Relaxed structures: PdNb2Se6

In PdNb2Se6, a fraction x of the Se atoms was replaced by Te. Every composition used one cell of 9 atoms with 6 of these sites, and the atoms and the lattice relaxed.

PdNb2TeSe5 (Cm), relaxed in rVV10:
{"group": "Cm", "cell": {"a": 12.982, "b": 3.453, "c": 10.604, "beta": 115.59}, "sites": [["Nb", "2a", 0.1735, 0.5, 0.287], ["Nb", "2a", 0.3163, 0, 0.7087], ["Pd", "2a", 0.003, 0, 0.0037], ["Se", "2a", 0.0058, 0, 0.2437], ["Se", "2a", 0.1591, 0.5, 0.5426], ["Se", "2a", 0.2163, 0, 0.1261], ["Se", "2a", 0.289, 0.5, 0.8801], ["Se", "2a", 0.3322, 0, 0.454], ["Te", "2a", 0.0048, 0, 0.7541]]}

PdNb2Te4Se2 (Cm), relaxed in rVV10:
{"group": "Cm", "cell": {"a": 13.662, "b": 3.528, "c": 11.009, "beta": 116.35}, "sites": [["Nb", "2a", 0.172, 0.5, 0.2826], ["Nb", "2a", 0.3235, 0, 0.7087], ["Pd", "2a", 0.4972, 0.5, 0.0033], ["Se", "2a", 0.1784, 0.5, 0.541], ["Se", "2a", 0.2027, 0, 0.1235], ["Te", "2a", 0.0018, 0, 0.7624], ["Te", "2a", 0.2793, 0.5, 0.8812], ["Te", "2a", 0.3488, 0, 0.4506], ["Te", "2a", 0.4964, 0.5, 0.2467]]}

PdNb2Te5Se (Cm), relaxed in rVV10:
{"group": "Cm", "cell": {"a": 13.827, "b": 3.578, "c": 11.346, "beta": 118.03}, "sites": [["Nb", "2a", 0.1736, 0.5, 0.2898], ["Nb", "2a", 0.3196, 0, 0.707], ["Pd", "2a", 0.4948, 0.5, 0.0021], ["Se", "2a", 0.177, 0.5, 0.5379], ["Te", "2a", 0.2137, 0, 0.1227], ["Te", "2a", 0.2755, 0.5, 0.8712], ["Te", "2a", 0.3497, 0, 0.4603], ["Te", "2a", 0.4979, 0.5, 0.7676], ["Te", "2a", 0.4982, 0.5, 0.2415]]}

PdNb2Te6 (C2/m), relaxed in r2SCAN+rVV10:
{"group": "C2/m", "cell": {"a": 13.723, "b": 3.577, "c": 11.258, "beta": 117.28}, "sites": [["Nb", "4i", 0.1721, 0.5, 0.284], ["Pd", "2a", 0, 0, 0], ["Te", "4i", 0.0011, 0, 0.7661], ["Te", "4i", 0.1625, 0.5, 0.5404], ["Te", "4i", 0.2149, 0, 0.1217]]}

PdNb2Te6 (C2/m), relaxed in rVV10:
{"group": "C2/m", "cell": {"a": 13.826, "b": 3.615, "c": 11.441, "beta": 117.3}, "sites": [["Nb", "4i", 0.1721, 0.5, 0.2837], ["Pd", "2a", 0, 0, 0], ["Te", "4i", 0.0022, 0, 0.7661], ["Te", "4i", 0.1603, 0.5, 0.5398], ["Te", "4i", 0.2174, 0, 0.123]]}
